Relaxed structures from a DFT study of an adatom of Ru on free-standing monolayer h-BN

They can include metastable forms and reference structures, such as a clean host or a free molecule. Learned potentials proposed many of the starting structures, and made any amorphous part.

A slab (B81N81Ru, charge +1, net moment 3 μB), relaxed in rev-vdW-DF2:
163
Lattice="22.5838 0 0 -11.2919 19.5581 0 0 0 16" pbc="T T F"
B 5.027 0.001 7.016
B 7.532 0.001 7.002
B 10.037 0.001 6.998
B 12.543 0.002 7.003
B 15.047 0.002 7.015
B 17.548 0.001 7.025
N 5.021 1.45 7.021
N 7.529 1.45 7.006
N 10.037 1.45 7.003
N 12.545 1.45 7.009
N 15.053 1.45 7.027
B 3.777 2.178 7.036
B 6.279 2.176 7.014
B 8.784 2.175 7.005
B 11.29 2.175 7.007
B 13.794 2.176 7.02
B 16.297 2.179 7.047
N -1.256 3.635 7.035
N 3.766 3.623 7.035
N 6.275 3.623 7.016
N 8.783 3.623 7.008
N 11.291 3.623 7.011
N 13.799 3.623 7.026
B 7.531 4.348 7.01
B 10.037 4.348 7.009
B 12.543 4.349 7.018
B -2.517 4.361 7.047
B 0.006 4.361 7.033
B 2.52 4.355 7.036
B 5.026 4.35 7.022
B 15.048 4.351 7.037
N -2.512 5.798 7.033
N 0.002 5.798 7.022
N 2.511 5.797 7.022
N 5.02 5.796 7.016
N 7.529 5.795 7.01
N 10.037 5.795 7.011
N 12.545 5.796 7.019
N 15.054 5.796 7.032
N 17.562 5.797 7.041
B -3.77 6.526 7.031
B -1.255 6.527 7.019
B 1.26 6.526 7.016
B 3.769 6.523 7.014
B 6.277 6.521 7.011
B 8.784 6.52 7.01
B 11.29 6.52 7.014
B 13.797 6.521 7.023
B 16.304 6.524 7.031
N -3.766 7.969 7.019
N -1.255 7.969 7.009
N 1.256 7.969 7.007
N 3.765 7.969 7.007
N 6.274 7.968 7.008
N 8.783 7.968 7.011
N 11.291 7.968 7.016
N 13.8 7.968 7.02
N 16.309 7.969 7.022
B -5.022 8.695 7.016
B -2.511 8.696 7.009
B 0.001 8.696 7.003
B 2.512 8.695 7.003
B 5.021 8.693 7.005
B 7.529 8.691 7.009
B 10.037 8.691 7.014
B 12.545 8.692 7.018
B 15.053 8.693 7.019
N -5.019 10.141 7.009
N -2.51 10.141 7.001
N 0 10.141 6.996
N 2.51 10.141 6.998
N 5.019 10.141 7.003
N 7.528 10.14 7.011
N 10.037 10.14 7.019
N 12.546 10.14 7.019
N 15.055 10.141 7.016
B -6.274 10.865 7.011
B -3.765 10.866 7.002
B -1.255 10.867 6.995
B 1.256 10.866 6.994
B 3.765 10.865 6.998
B 6.274 10.863 7.007
B 8.783 10.861 7.018
B 11.292 10.861 7.022
B 13.8 10.863 7.018
N -6.274 12.314 7.009
N -3.764 12.314 6.998
N -1.254 12.314 6.991
N 1.255 12.314 6.991
N 3.765 12.314 6.997
N 6.274 12.313 7.01
N 8.783 12.312 7.026
N 11.292 12.312 7.031
N 13.801 12.313 7.021
B -7.527 13.035 7.016
B -5.018 13.038 7.002
B -2.509 13.039 6.992
B 0 13.039 6.989
B 2.509 13.038 6.992
B 5.018 13.035 7.003
B 7.527 13.031 7.02
B 10.037 13.03 7.036
B 12.547 13.031 7.03
N -7.528 14.486 7.018
N -5.019 14.487 7.001
N -2.509 14.488 6.991
N 0.001 14.488 6.987
N 2.51 14.488 6.991
N 5.019 14.486 7.004
N 7.528 14.484 7.026
N 12.547 14.484 7.04
B -8.779 15.203 7.03
B -6.271 15.209 7.008
B -3.763 15.211 6.995
B -1.254 15.212 6.988
B 1.254 15.212 6.989
B 3.762 15.209 6.996
B 6.271 15.203 7.014
B 8.781 15.197 7.046
N -8.781 16.657 7.032
N -6.273 16.66 7.008
N -3.764 16.661 6.996
N -1.254 16.661 6.99
N 1.255 16.661 6.991
N 3.765 16.661 6.997
N 6.273 16.658 7.013
B -10.028 17.371 7.047
B -7.522 17.381 7.018
B -5.015 17.384 7.002
B -2.508 17.385 6.993
B -0.001 17.386 6.992
B 2.506 17.385 6.996
B 5.013 17.382 7.004
B 7.52 17.37 7.024
N -10.027 18.827 7.036
N -7.524 18.833 7.021
N -5.017 18.834 7.006
N -2.509 18.834 6.997
N 0 18.835 6.996
N 2.508 18.835 7.004
N 5.016 18.835 7.013
N 7.521 18.83 7.011
B 8.755 19.542 7.035
B -8.767 19.556 7.033
N 0 1.449 7.085
N 2.512 1.449 7.055
N 17.561 1.45 7.061
N 20.072 1.448 7.12
B -1.253 2.206 7.064
B 1.281 2.189 7.073
B 18.793 2.189 7.094
N 1.256 3.624 7.055
N 16.307 3.624 7.053
N 18.817 3.624 7.077
B 17.554 4.355 7.056
N 10.037 14.484 7.052
B 11.294 15.198 7.056
N 8.782 16.657 7.061
N 11.292 16.657 7.076
B 10.037 17.354 7.093
N 10.035 18.832 7.118
B -11.263 19.544 7.065
Ru 21.382 0.754 9.013

A slab (B81N81Ru, net moment 2 μB), relaxed in rev-vdW-DF2:
163
Lattice="22.5838 0 0 -11.2919 19.5581 0 0 0 16" pbc="T T F"
N 0.011 1.455 7.082
N 20.064 1.455 7.085
N 10.037 18.821 7.084
B 5.024 -0.001 7.223
B 15.051 -0.001 7.226
N 2.516 1.448 7.177
N 5.023 1.449 7.225
N 15.052 1.449 7.228
N 17.559 1.448 7.182
B -1.254 2.191 7.165
B 1.269 2.181 7.155
B 3.769 2.174 7.206
B 6.276 2.174 7.244
B 13.799 2.174 7.247
B 16.306 2.174 7.21
B 18.806 2.181 7.159
N -1.255 3.644 7.166
N 1.258 3.628 7.178
N 3.766 3.623 7.217
N 16.308 3.623 7.221
N 18.817 3.628 7.182
B 5.02 4.347 7.24
B 15.054 4.347 7.244
B -2.509 4.356 7.182
B 0 4.356 7.18
B 2.512 4.35 7.207
B 17.562 4.35 7.211
N -2.511 5.803 7.206
N 0.002 5.803 7.205
N 2.511 5.798 7.226
N 17.563 5.798 7.23
B -3.766 6.524 7.227
B -1.255 6.525 7.216
B 1.257 6.524 7.224
B 3.766 6.521 7.246
B 16.309 6.521 7.25
N -3.765 7.972 7.247
N -1.255 7.973 7.24
N 1.256 7.972 7.244
B 0.001 8.695 7.25
B 10.037 13.037 7.247
N -7.525 14.485 7.249
N 5.016 14.485 7.247
N 7.526 14.484 7.231
N 10.037 14.485 7.224
N 12.549 14.484 7.232
B -8.779 15.208 7.228
B 6.27 15.208 7.228
B 8.781 15.207 7.213
B 11.294 15.207 7.213
N -8.776 16.655 7.207
N -6.269 16.658 7.24
N 3.76 16.658 7.24
N 6.267 16.655 7.208
N 8.779 16.655 7.183
N 11.296 16.655 7.182
B -10.029 17.38 7.182
B -7.523 17.382 7.216
B -5.016 17.384 7.249
B 2.507 17.384 7.249
B 5.014 17.382 7.218
B 7.52 17.38 7.184
B 10.037 17.368 7.159
N -10.018 18.823 7.165
N -7.52 18.831 7.204
N -5.015 18.833 7.243
N 2.506 18.833 7.244
N 5.011 18.831 7.207
N 7.509 18.823 7.169
B -11.276 19.549 7.165
B 8.767 19.549 7.167
B -8.774 19.553 7.179
B 6.265 19.553 7.184
B 7.53 0 7.255
B 10.037 0 7.266
B 12.544 0 7.256
N 7.53 1.449 7.256
N 10.037 1.449 7.267
N 12.545 1.449 7.257
B 8.783 2.174 7.265
B 11.291 2.174 7.266
N 6.275 3.622 7.251
N 8.783 3.622 7.27
N 11.292 3.622 7.271
N 13.8 3.622 7.253
B 7.529 4.347 7.265
B 10.037 4.347 7.274
B 12.546 4.347 7.267
N 5.02 5.796 7.251
N 7.529 5.795 7.271
N 10.037 5.795 7.279
N 12.546 5.795 7.274
N 15.055 5.796 7.255
B 6.274 6.52 7.266
B 8.783 6.52 7.278
B 11.292 6.52 7.28
B 13.801 6.52 7.269
N 3.765 7.97 7.258
N 6.274 7.968 7.272
N 8.783 7.968 7.281
N 11.292 7.968 7.282
N 13.801 7.968 7.276
N 16.31 7.97 7.263
B -5.02 8.694 7.261
B -2.51 8.695 7.251
B 2.511 8.694 7.257
B 5.019 8.693 7.268
B 7.528 8.692 7.277
B 10.037 8.692 7.281
B 12.546 8.692 7.279
B 15.055 8.693 7.272
N -5.019 10.142 7.271
N -2.509 10.143 7.266
N 0 10.143 7.265
N 2.51 10.142 7.267
N 5.019 10.141 7.271
N 7.528 10.141 7.274
N 10.037 10.141 7.277
N 12.547 10.141 7.277
N 15.056 10.141 7.275
B -6.273 10.866 7.273
B -3.764 10.866 7.272
B -1.255 10.867 7.27
B 1.255 10.867 7.269
B 3.764 10.866 7.269
B 6.273 10.865 7.27
B 8.783 10.865 7.27
B 11.292 10.865 7.272
B 13.801 10.865 7.273
N -6.272 12.314 7.272
N -3.763 12.315 7.277
N -1.255 12.315 7.277
N 1.254 12.315 7.274
N 3.763 12.314 7.268
N 6.273 12.313 7.261
N 8.782 12.313 7.258
N 11.292 12.313 7.259
N 13.802 12.313 7.264
B -7.527 13.037 7.262
B -5.018 13.038 7.272
B -2.509 13.039 7.278
B 0 13.039 7.276
B 2.509 13.038 7.269
B 5.018 13.037 7.259
B 7.527 13.036 7.25
B 12.547 13.036 7.252
N -5.017 14.486 7.267
N -2.509 14.487 7.277
N 0 14.487 7.276
N 2.508 14.486 7.265
B -6.271 15.21 7.252
B -3.763 15.211 7.27
B -1.255 15.212 7.276
B 1.254 15.211 7.269
B 3.762 15.21 7.25
N -3.762 16.66 7.264
N -1.255 16.66 7.273
N 1.253 16.66 7.264
B -2.508 17.385 7.268
B -0.001 17.385 7.268
N -2.508 18.833 7.265
N -0.001 18.833 7.265
Ru 21.334 0.724 8.918

A slab (B81N81Ru, charge -1, net moment 3 μB), relaxed in rev-vdW-DF2:
163
Lattice="22.5838 0 0 -11.2919 19.5581 0 0 0 16" pbc="T T F"
N 11.292 16.643 7.032
N -10.022 18.843 7.037
N 10.022 18.843 7.033
B 2.511 0.001 7.149
B 20.073 0.001 7.145
B 11.292 15.21 7.145
B 0 0.001 7.209
N 5.02 1.449 7.235
N 17.564 1.449 7.234
N 0 1.469 7.196
N 2.512 1.455 7.192
N 20.072 1.455 7.19
B -1.25 2.175 7.208
B 1.249 2.175 7.209
B 3.759 2.172 7.229
B 18.825 2.172 7.228
N -1.256 3.631 7.236
N 1.255 3.631 7.237
N 3.765 3.626 7.249
N 18.819 3.626 7.25
N 11.292 12.313 7.234
B 10.036 13.044 7.228
B 12.548 13.044 7.229
N -7.521 14.482 7.241
N 7.521 14.482 7.238
N 10.033 14.482 7.189
N 12.551 14.482 7.191
B -8.779 15.215 7.211
B 8.778 15.215 7.207
N -8.765 16.65 7.197
N -6.265 16.657 7.242
N 6.265 16.657 7.238
N 8.765 16.65 7.191
B -10.037 17.384 7.209
B -7.529 17.38 7.212
B 7.529 17.38 7.208
B 10.037 17.384 7.206
N -7.521 18.832 7.194
N 7.521 18.832 7.19
B -6.277 19.554 7.231
B 6.277 19.554 7.229
B 10.037 -0.001 7.281
B 12.547 -0.001 7.281
N 7.529 1.448 7.263
N 10.037 1.448 7.274
N 12.546 1.448 7.275
N 15.055 1.448 7.264
B 6.269 2.171 7.254
B 8.781 2.172 7.269
B 11.292 2.172 7.274
B 13.803 2.172 7.27
B 16.314 2.171 7.254
N 6.273 3.623 7.261
N 8.783 3.622 7.267
N 11.292 3.622 7.27
N 13.801 3.622 7.268
N 16.31 3.623 7.261
B -2.508 4.347 7.253
B 0 4.348 7.251
B 2.507 4.347 7.253
B 5.016 4.345 7.262
B 7.526 4.345 7.267
B 10.036 4.346 7.269
B 12.547 4.346 7.269
B 15.058 4.345 7.268
B 17.568 4.345 7.263
N -2.51 5.799 7.272
N 0 5.801 7.272
N 2.51 5.799 7.271
N 5.019 5.797 7.272
N 7.528 5.795 7.27
N 10.037 5.795 7.268
N 12.547 5.795 7.269
N 15.056 5.795 7.271
N 17.565 5.797 7.273
B -3.763 6.52 7.279
B -1.254 6.52 7.28
B 1.254 6.52 7.279
B 3.763 6.52 7.278
B 6.272 6.519 7.274
B 8.782 6.52 7.27
B 11.292 6.52 7.268
B 13.802 6.52 7.271
B 16.312 6.519 7.276
N -3.764 7.97 7.288
N -1.255 7.971 7.292
N 1.254 7.971 7.292
N 3.763 7.97 7.287
N 6.273 7.968 7.279
N 8.782 7.968 7.271
N 11.292 7.968 7.267
N 13.802 7.968 7.272
N 16.311 7.968 7.28
B -5.018 8.693 7.287
B -2.509 8.693 7.295
B 0 8.693 7.297
B 2.509 8.693 7.294
B 5.018 8.693 7.286
B 7.527 8.694 7.276
B 10.037 8.695 7.267
B 12.547 8.695 7.268
B 15.057 8.694 7.277
N -5.017 10.141 7.291
N -2.508 10.142 7.301
N 0 10.142 7.305
N 2.508 10.142 7.301
N 5.017 10.141 7.29
N 7.526 10.14 7.274
N 10.037 10.141 7.261
N 12.547 10.141 7.262
N 15.057 10.14 7.276
B -6.272 10.866 7.283
B -3.763 10.866 7.298
B -1.254 10.866 7.306
B 1.254 10.866 7.306
B 3.763 10.866 7.297
B 6.272 10.866 7.281
B 8.782 10.868 7.264
B 11.292 10.87 7.254
B 13.802 10.868 7.265
N -6.27 12.312 7.277
N -3.761 12.313 7.298
N -1.254 12.314 7.308
N 1.254 12.314 7.308
N 3.761 12.313 7.297
N 6.27 12.312 7.276
N 8.78 12.312 7.251
N 13.804 12.312 7.253
B -7.526 13.04 7.258
B -5.018 13.039 7.286
B -2.509 13.038 7.303
B 0 13.038 7.309
B 2.509 13.038 7.303
B 5.017 13.039 7.285
B 7.526 13.04 7.256
N -5.014 14.485 7.28
N -2.507 14.486 7.3
N 0 14.486 7.306
N 2.507 14.486 7.3
N 5.014 14.485 7.278
B -6.272 15.211 7.257
B -3.763 15.211 7.288
B -1.254 15.211 7.302
B 1.254 15.211 7.302
B 3.763 15.211 7.287
B 6.272 15.211 7.254
N -3.76 16.659 7.28
N -1.253 16.659 7.296
N 1.253 16.659 7.296
N 3.76 16.659 7.279
B -5.019 17.383 7.26
B -2.509 17.384 7.286
B 0 17.384 7.294
B 2.509 17.384 7.286
B 5.019 17.383 7.258
N -5.015 18.832 7.255
N -2.508 18.833 7.279
N 0 18.833 7.286
N 2.508 18.833 7.279
N 5.015 18.832 7.253
B -3.766 19.556 7.267
B 3.766 19.556 7.267
Ru 11.289 18.106 8.968
